Relaxed point defects in InAg2GaTe4 (I-4)

Each is one defect in a periodic cell, named by the atoms that it adds and removes. Nearby atoms may have rearranged, and its site needn't be the most stable one. Unless it was free, the lattice is the bulk crystal's, which may come from another functional.

Ag in place of one In atom (Ag13Ga6In5Te24, charge -1, atomic moments summing to 0.7 μB), relaxed in r2SCAN:
48
Lattice="3.2176 -9.6529 -6.2533 3.2176 9.6529 -6.2533 9.6529 -3.2176 6.2533" pbc="T T T"
Ag 6.436 0.004 -12.486
Ag 6.358 -3.189 -9.406
Te 4.767 -4.927 -7.894
Te 8.1 -1.537 -7.916
Te 4.759 1.526 -7.904
In 9.664 -3.189 -6.252
Ag 6.439 0.001 -6.294
Ag 6.423 -6.447 -6.221
In 3.216 -3.254 -6.249
Te 4.91 -8.13 -4.668
Te 14.399 -4.733 -4.664
Te 7.976 -4.77 -4.629
Te 4.929 -1.671 -4.648
Te 11.37 -1.673 -4.608
Te 7.961 1.656 -4.637
Te 4.891 4.785 -4.629
Ga 6.407 -9.576 -3.137
Ag 3.291 -6.488 -3.141
Ag 9.662 -6.439 -3.119
Ga 12.887 -3.313 -3.128
Ga 6.44 -3.221 -3.128
Ag 3.207 -0.065 -3.13
Ag 9.679 0.007 -3.124
Ga 6.425 3.214 -3.132
Te 11.341 -11.25 -1.631
Te 8.027 -8.132 -1.603
Te 11.284 -4.755 -1.578
Te 4.877 -4.745 -1.622
Te 7.99 -1.676 -1.629
Te 1.519 -1.632 -1.614
Te 4.852 1.688 -1.646
Te 11.319 1.715 -1.632
Te 7.991 4.75 -1.639
Ag 9.696 -9.71 -0.037
In 6.463 -6.432 0.012
Ag 3.168 -3.197 -0.045
Ag 9.625 -3.205 0.034
In 6.409 0.004 0.008
In 12.855 -0.01 -0.01
Ag 9.662 3.253 0.027
Te 11.198 -8.04 1.637
Te 11.179 -1.552 1.645
Te 4.696 -1.545 1.618
Te 8.115 1.567 1.61
Te 8.124 -4.885 1.663
Ag 6.42 -3.165 3.121
Ga 9.731 -6.423 3.152
Ga 9.585 -0.032 3.151

Ga in place of one Te atom (Ag12Ga7In6Te23, charge -1, atomic moments summing to 1.1 μB), relaxed in r2SCAN:
48
Lattice="3.2176 -9.6529 -6.2533 3.2176 9.6529 -6.2533 9.6529 -3.2176 6.2533" pbc="T T T"
Ag 6.499 -3.187 -9.373
Te 4.764 -4.851 -7.896
Te 8.142 -1.482 -7.859
Te 4.817 1.563 -7.837
In 9.712 -3.243 -6.291
In 3.229 3.306 -6.255
Ag 6.417 6.384 -6.262
Ag 6.336 -6.355 -6.17
Ag 6.488 0.024 -6.207
In 9.507 2.879 -6.118
Te 11.385 -1.654 -4.651
Te 4.884 -8.096 -4.568
Te 14.42 -4.783 -4.64
Te 7.968 -4.722 -4.625
Te 4.908 -1.615 -4.607
Ga 7.923 1.444 -4.551
Te 4.951 4.73 -4.568
Ag 9.718 -6.377 -3.172
Ag 9.636 0.016 -3.231
Ga 6.478 2.921 -3.207
Ga 6.506 -9.642 -3.13
Ag 3.24 -6.35 -3.057
Ga 6.412 -3.217 -3.096
Ga 12.931 -3.188 -3.127
Ag 3.205 0.036 -3.089
Ag 9.718 6.355 -3.137
Te 8.056 -8.079 -1.704
Te 7.968 -1.606 -1.664
Te 11.278 1.701 -1.698
Te 7.937 4.702 -1.72
Te 11.325 -11.188 -1.649
Te 4.962 -4.769 -1.554
Te 11.322 -4.682 -1.632
Te 1.559 -1.714 -1.637
Te 4.766 1.728 -1.522
Ag 9.638 3.278 -0.065
Ag 9.654 -9.62 -0.049
In 12.855 -6.392 0.011
Ag 9.613 -3.154 -0.019
In 0.033 0.007 -0.007
In 6.371 0.027 0.011
Te 8.1 -4.932 1.51
Te 11.181 -7.985 1.626
Te 4.755 -1.606 1.635
Te 11.189 -1.529 1.608
Te 8.148 1.571 1.589
Ga 9.619 -6.392 3.069
Ga 9.657 0.016 3.11

Ga in place of one Te atom (Ag12Ga7In6Te23, charge -3), relaxed in r2SCAN:
48
Lattice="3.2176 -9.6529 -6.2533 3.2176 9.6529 -6.2533 9.6529 -3.2176 6.2533" pbc="T T T"
Ag 6.452 -3.198 -9.34
Te 8.078 -1.441 -7.907
Te 4.753 -4.856 -7.844
Te 4.834 1.574 -7.8
In 9.681 -3.178 -6.332
Ag 6.428 6.403 -6.264
Ag 6.422 -6.382 -6.196
In 3.178 -3.19 -6.157
Ag 6.516 0.112 -6.203
In 3.293 3.385 -6.235
In 9.279 2.897 -5.986
Te 14.443 -4.8 -4.666
Te 11.391 -1.674 -4.663
Te 4.89 -8.079 -4.601
Te 7.976 -4.687 -4.616
Te 4.926 -1.572 -4.647
Ga 7.967 1.199 -4.463
Te 4.968 4.803 -4.521
Ga 6.657 2.95 -3.38
Ag 9.68 -0.078 -3.178
Ga 12.782 3.25 -3.151
Ga 6.5 -9.626 -3.128
Ag 3.241 -6.358 -3.051
Ag 9.687 -6.353 -3.101
Ga 6.412 -3.16 -3.098
Ga 12.969 -3.157 -3.147
Ag 3.251 0.049 -3.061
Ag 9.729 6.351 -3.122
Te 7.951 -8.014 -1.668
Te 1.554 -1.701 -1.656
Te 11.24 1.676 -1.661
Te 7.935 4.739 -1.699
Te 11.321 -11.156 -1.637
Te 4.957 -4.717 -1.602
Te 11.376 -4.687 -1.613
Te 8.012 -1.691 -1.553
Te 4.866 1.765 -1.577
Ag 9.574 -9.583 -0.088
In 0.033 0.008 -0.018
In 6.395 0.041 -0.016
Ag 9.609 3.287 -0.049
Ag 9.723 -3.208 0.078
Te 8.109 -4.936 1.522
Te 4.775 -1.574 1.633
Te 11.242 -1.479 1.635
Te 8.129 1.587 1.629
Te 11.114 -8.023 1.663
Ga 9.671 0.032 3.12

Ga in place of one Ag atom (Ag11Ga7In6Te24, charge +2), relaxed in r2SCAN:
48
Lattice="3.2176 -9.6529 -6.2533 3.2176 9.6529 -6.2533 9.6529 -3.2176 6.2533" pbc="T T T"
Ag 6.424 -3.191 -9.354
Ag 6.463 3.214 -9.344
Te 4.789 -4.922 -7.906
Te 8.053 -1.482 -7.801
Te 4.838 1.477 -7.819
Ag 6.418 -6.427 -6.248
In 9.709 -3.264 -6.168
Ga 6.443 0.003 -6.248
Te 14.427 -4.814 -4.678
Te 4.957 -1.601 -4.693
Te 7.917 1.625 -4.695
Te 4.878 -8.074 -4.636
Te 7.962 -4.8 -4.612
Te 11.406 -1.657 -4.589
Te 4.9 4.808 -4.615
Ga 12.895 -3.325 -3.153
Ga 6.429 -9.57 -3.148
Ag 9.674 -6.453 -3.121
Ga 6.522 -3.199 -3.111
Ag 3.223 0.01 -3.149
Ag 9.64 -0.023 -3.146
Ga 6.336 3.208 -3.096
Te 4.864 -4.678 -1.659
Te 1.577 -1.694 -1.673
Te 11.318 1.658 -1.67
Te 7.974 4.736 -1.663
Te 11.301 -11.181 -1.639
Te 8.023 -8.142 -1.62
Te 11.283 -4.729 -1.619
Te 7.998 -1.651 -1.598
Te 4.831 1.665 -1.603
In 12.853 -6.465 -0.083
In 6.461 -6.394 -0.106
Ag 9.701 -9.649 0.024
Ag 3.201 -3.192 -0.001
Ag 9.597 -3.232 0.025
Ag 9.642 3.194 -0.04
In 6.402 0 0.05
In 12.826 0.026 0.068
Te 11.228 -7.987 1.645
Te 8.078 -4.905 1.641
Te 11.155 -1.584 1.624
Te 8.13 1.562 1.622
Te 4.69 -1.565 1.672
Ga 9.66 -6.442 3.105
Ag 6.433 -3.205 3.136
Ga 9.637 -0.01 3.115
In 9.671 -3.217 6.202

In in place of one Ag atom (Ag11Ga6In7Te24, charge +2), loosely relaxed in r2SCAN:
48
Lattice="3.2176 -9.6529 -6.2533 3.2176 9.6529 -6.2533 9.6529 -3.2176 6.2533" pbc="T T T"
Ag 6.399 -3.228 -9.389
Te 4.783 -4.926 -7.9
Te 8.12 -1.557 -7.896
Te 4.759 1.555 -7.903
Ag 6.42 -6.432 -6.253
In 6.44 0.002 -6.257
In 9.708 -3.281 -6.179
Te 14.412 -4.801 -4.663
Te 4.887 -8.081 -4.639
Te 7.957 -4.804 -4.617
Te 4.876 -1.672 -4.619
Te 11.381 -1.661 -4.612
Te 7.992 1.686 -4.615
Te 4.908 4.8 -4.627
Ga 6.462 -9.578 -3.181
Ga 12.855 -3.316 -3.168
Ag 3.269 -6.416 -3.122
Ag 9.669 -6.45 -3.121
Ga 6.514 -3.224 -3.1
Ag 3.193 0.025 -3.109
Ag 9.678 -0.04 -3.111
Ga 6.344 3.23 -3.082
Te 11.308 1.687 -1.652
Te 7.989 4.738 -1.655
Te 11.302 -11.179 -1.634
Te 8.022 -8.143 -1.625
Te 4.875 -4.699 -1.637
Te 11.275 -4.731 -1.618
Te 1.566 -1.7 -1.645
Te 7.998 -1.662 -1.61
Te 4.845 1.67 -1.606
In 12.825 -6.487 -0.083
In 6.493 -6.385 -0.085
Ag 9.685 -9.655 0.015
Ag 3.213 -3.196 0.003
Ag 9.613 -3.216 0.022
In 6.426 0.007 0.033
Ag 9.636 3.204 -0.019
In 12.808 0.047 0.065
Te 11.2 -7.997 1.643
Te 8.103 -4.881 1.645
Te 4.726 -1.564 1.645
Te 11.162 -1.575 1.63
Te 8.131 1.564 1.628
Ga 9.659 -6.435 3.112
Ag 6.437 -3.203 3.138
Ga 9.635 -0.01 3.118
In 9.659 -3.215 6.215

One Ag vacancy (Ag23Ga12In12Te48, charge -1), relaxed in r2SCAN:
95
Lattice="-9.6529 -9.6529 -6.2533 9.6529 -9.6529 -6.2533 6.4353 -6.4353 12.5065" pbc="T T T"
In 0.049 -19.27 -12.444
Te 1.577 -17.689 -10.718
Te -1.59 -17.67 -8.045
Te 1.602 -14.513 -8.047
Te 1.675 -20.816 -7.883
Te -4.775 -14.395 -7.879
Ag -0.059 -19.221 -6.343
In 3.184 -16.042 -6.32
Ag 0.076 -12.955 -6.346
Ag 6.435 -12.87 -6.26
In -3.216 -9.667 -6.264
Te 1.533 -17.642 -4.655
Te -1.524 -14.538 -4.665
Te 1.518 -11.229 -4.666
Te 4.911 -20.967 -4.617
Te 4.9 -14.542 -4.645
Te -4.899 -11.218 -4.621
Te 7.962 -11.216 -4.634
Te -1.531 -8.099 -4.629
Te 4.929 -8.102 -4.633
Ga -0.003 -16.092 -3.159
Ga -6.443 -9.624 -3.172
Ag 3.202 -19.3 -3.142
Ga 6.423 -16.096 -3.13
Ag -3.203 -12.899 -3.144
Ag 3.219 -12.869 -3.149
Ag 9.661 -12.857 -3.117
Ga -0.001 -9.674 -3.147
Ga 6.475 -9.641 -3.095
Ag -3.239 -6.441 -3.133
Ag 3.238 -6.447 -3.13
Te 4.883 -24.049 -1.593
Te -1.556 -17.612 -1.634
Te 4.873 -17.631 -1.629
Te 1.553 -14.561 -1.645
Te 7.986 -14.561 -1.633
Te -1.559 -11.193 -1.636
Te 4.88 -11.184 -1.637
Te -4.875 -8.139 -1.622
Te 1.557 -8.14 -1.644
Te -1.56 -4.751 -1.641
In 6.475 -6.488 -0.068
In 0.009 -19.299 -0.002
Ag -3.22 -16.084 0.002
Ag 3.224 -16.082 -0.007
Ag 9.664 -16.079 -0.002
In -6.431 -12.86 -0.011
In -0.005 -12.883 0
In 6.435 -12.864 0.009
Ag -3.213 -9.661 0.001
Ag 3.213 -9.664 -0.001
In 0 -6.444 -0.01
Ag 3.22 -3.224 0.003
Ag 3.3 -22.448 0.083
In 6.383 -19.335 0.057
Te 1.689 -17.738 1.63
Te 8.135 -17.744 1.614
Te -1.7 -14.422 1.644
Te 4.746 -14.428 1.646
Te 11.195 -14.421 1.63
Te 1.674 -11.314 1.636
Te 8.155 -11.29 1.601
Te -1.685 -8 1.633
Te 4.763 -8 1.609
Te 1.683 -4.882 1.629
Te 4.862 -20.923 1.786
Ga 3.231 -19.337 3.086
Ag -0.002 -16.081 3.143
Ag 6.441 -16.106 3.138
Ag 12.885 -16.067 3.149
Ga 3.201 -12.874 3.141
Ga 9.671 -12.849 3.126
Ag 6.446 -9.662 3.12
Ga 3.229 -6.445 3.108
Ga 9.62 -19.313 3.166
Ga -3.226 -12.863 3.16
Ag -0.018 -9.665 3.156
Te 4.77 -17.798 4.625
Te 11.211 -17.774 4.619
Te 8.104 -14.387 4.613
Te 4.774 -11.34 4.623
Te 11.24 -11.349 4.648
Te 1.67 -7.959 4.619
Te 4.777 -4.914 4.616
Te 1.638 -14.382 4.659
Te -1.668 -11.344 4.663
In 9.666 -16.079 6.253
Ag -0.08 -12.94 6.344
Ag 6.438 -12.869 6.253
In 3.213 -9.656 6.265
Te 1.51 -11.2 7.881
Te 7.968 -11.207 7.887
Te 4.907 -8.089 7.889
Ga 6.443 -9.641 9.389
Te 7.991 -8.115 10.897
